Relaxed crystal structures

Pt3TlAs (P4mm), relaxed in r2SCAN:
{"group": "P4mm", "cell": {"a": 3.968, "c": 6.005}, "sites": [["Pt", "1a", 0, 0, 0], ["Pt", "2c", 0.5, 0, 0.3543], ["Tl", "1b", 0.5, 0.5, 0.969], ["As", "1a", 0, 0, 0.5938]]}

PtTl (P63/mmc), relaxed in r2SCAN:
{"group": "P6_3/mmc", "cell": {"a": 4.384, "c": 10.018}, "sites": [["Pt", "4f", "1/3", "2/3", 0.1124], ["Tl", "2a", 0, 0, 0], ["Tl", "2d", "1/3", "2/3", 0.75]]}

Pt3Tl4 (R-3m), relaxed in r2SCAN:
{"group": "R-3m", "cell": {"a": 4.331, "c": 29.844}, "sites": [["Pt", "3a", 0, 0, 0], ["Pt", "6c", 0, 0, 0.092], ["Tl", "6c", 0, 0, 0.2004], ["Tl", "6c", 0, 0, 0.379]]}

Pt2Tl (P6/mmm), relaxed in PBEsol:
{"group": "P6/mmm", "cell": {"a": 5.396, "c": 4.85}, "sites": [["Pt", "3f", 0.5, 0, 0], ["Pt", "1a", 0, 0, 0], ["Tl", "2d", "1/3", "2/3", 0.5]]}

Pt2Tl (P63/mmc), relaxed in r2SCAN:
{"group": "P6_3/mmc", "cell": {"a": 4.619, "c": 5.752}, "sites": [["Pt", "2a", 0, 0, 0], ["Pt", "2d", "1/3", "2/3", 0.75], ["Tl", "2c", "1/3", "2/3", 0.25]]}
